Relaxed surfaces of Sr4FeO6 (C2/c)

Miller indices refer to the conventional cell with roughly a = 9.6 Å, b = 9.6 Å, c = 7.0 Å, beta = 89.6°. A slab's termination, or an adsorbate's site, needn't be the most stable one. Unless it was free, the lattice is the bulk crystal's, which may come from another functional.

A (010) slab (6 Fe, 36 O and 24 Sr atoms), relaxed in r2SCAN:
66
Lattice="7.0025 0 0 0.1164 9.5322 0 0 0 28.4976" pbc="T T F"
Sr 5.939 1.698 7.807
O 4.029 3.3 8.024
O 6.621 6.187 7.955
Sr 4.552 7.748 7.988
Sr 1.836 4.668 8.282
O 6.621 8.83 8.503
O 3.951 0.667 8.615
O 0.962 2.485 8.645
O 2.234 7.173 8.684
Sr 1.688 0.13 9.069
Fe 0.271 7.175 9.319
Fe 3.62 2.343 9.535
Sr 5.396 4.751 9.474
O 5.465 2.39 10.248
O 4.982 7.034 10.196
O 3.126 3.957 10.399
O 0.538 5.535 10.383
O 0.692 8.223 10.833
Sr 5.384 9.46 10.797
O 2.89 1.327 10.912
Sr 0.84 2.94 11.166
Sr 2.757 6.587 11.182
Sr 6.258 6.546 12.472
Sr 4.35 2.976 12.552
O 6.531 1.304 12.766
O 4.12 8.214 12.766
Sr 1.876 9.529 12.927
O 6.622 3.966 13.255
O 3.982 5.558 13.279
O 2.086 2.449 13.536
O 1.519 7.112 13.517
Sr 1.786 4.784 14.095
Fe 0.029 2.383 14.249
Fe 3.589 7.149 14.249
Sr 5.391 9.514 14.402
O 4.975 2.317 14.962
O 5.658 7.187 14.981
O 0.438 0.8 15.243
O 3.195 8.74 15.218
Sr 5.301 4.77 15.571
O 0.529 3.463 15.732
O 3.057 6.084 15.732
Sr 2.711 1.79 15.946
Sr 0.919 7.753 16.026
Sr 6.221 1.826 17.331
Sr 4.42 7.712 17.315
O 4.17 3.44 17.585
Sr 1.793 4.839 17.7
O 6.485 6.075 17.664
O 3.935 0.809 18.098
O 6.639 8.763 18.115
O 1.596 2.376 18.249
O 2.195 7.264 18.302
Sr 1.665 0.015 19.023
Fe 3.441 2.423 18.962
Fe 6.907 7.123 19.179
Sr 5.373 4.636 19.428
O 4.943 7.125 19.814
O 6.099 2.281 19.852
O 3.109 4.099 19.882
O 0.556 5.469 19.994
Sr 5.225 0.098 20.216
O 3.032 1.466 20.473
Sr 2.625 6.551 20.509
O 0.556 8.111 20.542
Sr 1.122 3.068 20.691

A (11-1) slab (6 Fe, 36 O and 24 Sr atoms), relaxed in r2SCAN:
66
Lattice="6.7709 0 0 -0.0001 9.7824 0 0 0 28.7451" pbc="T T F"
Sr 4.206 2.048 8.01
Sr 5.685 8.302 7.989
O 6.223 3.693 8.052
O 3.732 6.678 8.077
Sr 1.6 5.222 8.435
O 6.145 0.894 8.581
O 3.644 9.338 8.661
O 1.065 7.562 8.833
O 1.922 2.705 8.869
Sr 1.501 0.244 9.308
Fe 6.757 2.75 9.485
Sr 5.019 5.234 9.546
Fe 3.195 7.651 9.524
O 4.784 2.86 10.184
O 5.192 7.595 10.297
O 0.348 4.488 10.524
O 2.883 5.972 10.51
Sr 4.946 0.313 10.874
O 0.442 1.728 11.021
O 2.646 8.642 11.034
Sr 2.508 3.333 11.295
Sr 0.634 7.017 11.316
Sr 5.844 3.438 12.536
Sr 4.075 7.05 12.552
O 3.793 1.571 12.682
O 6.159 8.762 12.861
Sr 1.581 0.38 13.086
O 6.158 5.872 13.297
O 3.593 4.401 13.376
O 1.411 2.866 13.746
O 1.674 7.669 13.777
Sr 1.5 5.269 14.288
Fe 3.235 2.853 14.373
Fe 6.62 7.744 14.373
Sr 4.97 0.437 14.457
O 5.059 2.841 14.999
O 4.796 7.82 14.968
O 2.877 1.306 15.369
O 0.312 9.617 15.448
Sr 4.889 5.326 15.659
O 0.311 6.726 15.884
O 2.677 4.135 16.063
Sr 0.626 2.268 16.209
Sr 2.395 8.439 16.193
Sr 5.836 8.471 17.429
Sr 3.962 2.373 17.45
O 6.028 3.978 17.724
O 3.824 6.847 17.711
Sr 1.524 5.393 17.871
O 6.122 1.218 18.221
O 3.587 9.517 18.235
O 1.278 7.893 18.448
O 1.686 2.847 18.561
Sr 1.451 0.472 19.199
Fe 3.275 7.838 19.221
Fe 6.484 2.957 19.26
Sr 4.969 5.463 19.437
O 4.548 3.002 19.876
O 5.405 7.927 19.912
O 2.826 6.151 20.084
O 0.325 4.812 20.164
Sr 4.87 0.484 20.31
O 0.247 2.013 20.693
Sr 2.264 3.658 20.735
O 2.738 8.811 20.668
Sr 0.785 7.187 20.756

A (100) slab (6 Fe, 36 O and 24 Sr atoms), relaxed in r2SCAN with the first 28 atoms held:
66
Lattice="7.0025 0 0 0 9.6179 0 0 0 30.2492" pbc="T T F"
Sr 6.077 0.665 11.995
Sr 2.576 8.953 11.995
O 2.922 3.902 12.466
O 6.423 5.716 12.466
O 3.811 1.431 13.017
O 0.31 8.187 13.017
Sr 1.634 2.298 13.797
Sr 5.135 3.65 13.797
Sr 1.634 5.968 13.797
Sr 5.135 7.32 13.797
O 6.46 1.431 14.577
O 2.958 8.187 14.577
O 0.346 3.902 15.128
O 3.848 5.716 15.128
Sr 4.194 0.665 15.6
Sr 0.692 8.953 15.6
O 1.915 1.691 16.117
O 5.417 7.927 16.117
Fe 6.857 2.404 16.18
O 4.796 3.118 16.244
O 1.295 6.5 16.244
Fe 3.356 7.213 16.18
Sr 2.518 4.144 16.761
Sr 6.019 5.474 16.761
O 6.365 0.907 17.232
O 2.864 8.711 17.232
O 0.252 3.378 17.783
O 3.753 6.24 17.783
O 6.386 1.031 8.373
O 2.885 8.587 8.373
Sr 5.022 2.715 8.882
Sr 1.521 6.902 8.883
Sr 1.609 0.874 9.09
Sr 5.111 8.743 9.09
O 2.874 3.467 9.788
O 6.375 6.151 9.788
O 3.907 1.045 10.361
O 0.406 8.573 10.361
Sr 0.737 4.132 10.944
Sr 4.238 5.486 10.944
O 5.423 3.176 11.245
O 1.922 6.441 11.245
Fe 3.393 2.43 11.384
Fe 6.894 7.188 11.384
O 1.346 1.659 11.506
O 4.847 7.96 11.506
Sr 1.632 1.114 18.547
Sr 5.054 2.514 18.542
Sr 1.553 7.104 18.541
Sr 5.133 8.504 18.547
O 2.908 3.481 19.494
O 6.409 6.136 19.493
O 3.896 0.721 19.707
O 0.395 8.896 19.706
Sr 0.657 4.106 20.398
Sr 4.158 5.511 20.398
O 5.16 3.155 20.888
O 1.659 6.463 20.888
Fe 3.403 2.257 20.956
Fe 6.904 7.361 20.956
O 1.587 1.839 21.086
O 5.087 7.779 21.086
Sr 6.123 0.678 21.605
Sr 2.621 8.939 21.605
O 3.857 1.316 22.343
O 0.355 8.301 22.342

A (13-1) slab (8 Fe, 48 O and 32 Sr atoms), relaxed in r2SCAN:
88
Lattice="9.6987 0 0 0.4129 11.8899 0 0 0 26.5903" pbc="T T F"
O 4.23 7.193 8.028
O 5.922 1.159 8.069
O 9.38 3.083 8.487
O 0.903 8.981 8.539
Sr 5.073 5.123 8.775
Sr 1.862 2.84 8.913
O 6.706 6.909 8.946
Sr 8.374 8.835 8.874
O 3.443 0.974 9.025
Sr 5.429 11.056 8.955
Sr 1.868 10.944 9.203
Fe 5.027 2.049 9.294
Sr 8.469 5.016 9.306
Fe 5.171 7.984 9.294
Sr 8.065 1.337 9.356
Sr 2.165 7.293 9.391
O 6.435 3.275 9.483
O 3.823 9.302 9.52
O 3.932 3.365 10.137
O 8.939 10.858 10.234
O 6.28 9.143 10.306
O 0.843 1.213 10.525
O 9.251 7.139 10.507
O 1.188 5.072 10.559
O 4.607 6.736 10.713
O 5.537 0.872 10.812
Sr 3.202 1.099 11.705
Sr 6.928 7.007 11.693
Sr 0.346 9.148 11.679
O 2.037 10.91 11.725
O 8.138 4.789 11.753
Fe 0.155 0.229 11.937
Sr 0.205 3.198 11.855
Fe 0.329 6.181 11.876
O 8.311 1.337 12.046
Sr 6.3 3.132 11.967
O 2.015 7.426 12.021
Sr 3.965 9.043 12.02
Sr 3.34 5.161 12.091
Sr 7.149 11.094 12.116
O 9.094 7.294 13.144
O 9.566 10.976 13.219
O 1.161 1.408 13.331
O 4.013 2.941 13.259
O 0.944 5.074 13.259
O 4.643 11.166 13.331
O 5.72 5.264 13.371
O 6.192 8.946 13.447
O 6.562 3.012 14.544
Sr 8.137 5.146 14.475
Sr 2.247 11.078 14.5
Sr 8.573 1.218 14.623
Sr 1.623 7.197 14.571
O 3.572 8.814 14.569
Sr 4.969 1.152 14.735
Fe 5.02 4.121 14.654
Fe 5.259 10.059 14.715
O 7.148 11.451 14.837
Sr 1.973 3.251 14.885
O 3.55 5.329 14.865
Sr 5.241 7.092 14.911
Sr 8.358 9.233 14.897
O 9.336 3.477 15.779
O 0.98 9.504 15.877
O 4.4 11.168 16.031
O 4.331 3.137 16.065
O 6.036 9.101 16.083
O 9.006 7.096 16.285
O 6.347 5.382 16.356
O 1.243 0.985 16.453
O 8.438 1.075 17.108
O 1.765 6.938 17.07
Sr 6.809 3.013 17.235
Sr 3.422 8.947 17.2
Fe 0.147 2.3 17.296
Fe 0.417 8.255 17.297
Sr 6.817 11.224 17.284
Sr 3.719 5.295 17.387
O 1.731 3.376 17.566
Sr 9.857 5.184 17.635
O 8.58 9.331 17.644
Sr 3.312 1.51 17.678
Sr 6.912 7.405 17.717
Sr 0.515 11.116 17.815
O 5.493 1.267 18.104
O 4.685 7.259 18.051
O 8.951 3.191 18.521
O 1.358 9.047 18.563

A (010) slab (4 Fe, 24 O and 16 Sr atoms), relaxed in RPBE:
44
Lattice="7.1722 0 0 0.0774 9.6878 0 0 0 23.918" pbc="T T F"
Sr 5.999 1.71 7.818
O 6.754 6.282 7.978
O 4.108 3.333 8.089
Sr 4.631 7.867 8.054
Sr 1.849 4.677 8.325
O 6.736 8.972 8.487
O 0.84 2.558 8.638
O 4.026 0.662 8.703
O 2.226 7.29 8.678
Sr 1.692 0.193 9.05
Fe 0.29 7.304 9.305
Sr 5.53 4.819 9.526
Fe 3.708 2.372 9.646
O 4.99 7.12 10.258
O 5.563 2.414 10.397
O 3.173 4.002 10.475
O 0.521 5.614 10.463
O 0.668 8.378 10.853
Sr 5.473 9.588 10.919
O 2.86 1.347 10.979
Sr 2.779 6.672 11.219
Sr 0.836 3.027 11.348
Sr 6.414 6.66 12.57
Sr 4.471 3.016 12.699
O 4.39 8.341 12.939
Sr 1.776 0.099 12.999
O 6.581 1.31 13.065
O 4.077 5.686 13.443
O 6.729 4.074 13.455
O 1.687 7.274 13.521
O 2.26 2.568 13.66
Fe 3.542 7.315 14.272
Sr 1.72 4.869 14.392
Fe 6.96 2.384 14.613
Sr 5.557 9.495 14.868
O 5.023 2.398 15.24
O 3.224 9.026 15.215
O 6.409 7.13 15.28
O 0.514 0.716 15.431
Sr 5.401 5.011 15.593
O 3.142 6.355 15.829
Sr 2.619 1.821 15.864
O 0.495 3.406 15.94
Sr 1.251 7.978 16.1

A (010) slab with C added as an adsorbate (1 C, 4 Fe, 24 O and 16 Sr atoms, net moment 2 μB), relaxed in RPBE with the first 24 atoms held:
45
Lattice="7.1722 0 0 0.0774 9.6878 0 0 0 23.918" pbc="T T F"
Sr 5.999 1.71 6.568
O 6.754 6.282 6.728
O 4.108 3.333 6.839
Sr 4.631 7.867 6.804
Sr 1.849 4.677 7.075
O 6.736 8.972 7.237
O 0.84 2.558 7.388
O 2.226 7.29 7.428
O 4.026 0.662 7.453
Sr 1.692 0.193 7.8
Fe 0.29 7.304 8.055
Sr 5.53 4.819 8.276
Fe 3.708 2.372 8.396
O 4.99 7.12 9.008
O 5.563 2.414 9.147
O 3.173 4.002 9.225
O 0.521 5.614 9.213
O 0.668 8.378 9.603
O 2.86 1.347 9.729
Sr 5.473 9.588 9.669
Sr 2.779 6.672 9.969
Sr 0.836 3.027 10.098
Sr 6.414 6.66 11.32
Sr 4.471 3.016 11.449
Sr 1.953 9.667 11.671
O 4.433 8.329 11.758
O 6.69 1.007 11.863
O 6.786 4.146 12.215
O 4.059 5.607 12.233
O 1.658 7.241 12.229
O 2.082 2.52 12.631
Fe 6.942 2.412 13.12
Fe 3.548 7.323 13.06
Sr 1.75 4.972 13.214
Sr 5.654 9.319 13.745
O 5.066 2.501 13.888
O 3.18 9.125 14.029
O 6.606 7.087 14.297
Sr 5.302 5.125 14.37
Sr 2.99 1.738 14.69
O 3.172 6.36 14.667
C 0.33 1.895 15.108
Sr 1.427 7.93 15.222
O 0.317 0.648 15.521
O 0.893 2.814 15.815

A (010) slab with C added as an adsorbate (1 C, 4 Fe, 24 O and 16 Sr atoms), relaxed in RPBE with the first 24 atoms held:
45
Lattice="7.1722 0 0 0.0774 9.6878 0 0 0 23.918" pbc="T T F"
Sr 5.999 1.71 6.568
O 6.754 6.282 6.728
O 4.108 3.333 6.839
Sr 4.631 7.867 6.804
Sr 1.849 4.677 7.075
O 6.736 8.972 7.237
O 0.84 2.558 7.388
O 2.226 7.29 7.428
O 4.026 0.662 7.453
Sr 1.692 0.193 7.8
Fe 0.29 7.304 8.055
Sr 5.53 4.819 8.276
Fe 3.708 2.372 8.396
O 4.99 7.12 9.008
O 5.563 2.414 9.147
O 3.173 4.002 9.225
O 0.521 5.614 9.213
O 0.668 8.378 9.603
O 2.86 1.347 9.729
Sr 5.473 9.588 9.669
Sr 2.779 6.672 9.969
Sr 0.836 3.027 10.098
Sr 6.414 6.66 11.32
Sr 4.471 3.016 11.449
Sr 1.744 0.089 11.721
O 6.614 1.158 11.669
O 4.372 8.313 11.682
O 4.037 5.67 12.191
O 6.752 4.111 12.294
O 1.681 7.278 12.265
O 2.248 2.597 12.513
Fe 3.52 7.324 13.01
Sr 1.716 4.903 13.155
Fe 6.944 2.318 13.303
Sr 5.629 9.44 13.582
O 5.116 2.389 14.027
O 6.449 7.126 14.026
O 3.268 9.01 13.971
O 0.552 0.731 14.292
Sr 5.329 5.079 14.356
Sr 2.754 1.682 14.636
O 3.123 6.362 14.582
Sr 1.265 7.998 14.919
C 0.462 3.724 15.575
O 1.205 3.232 16.373
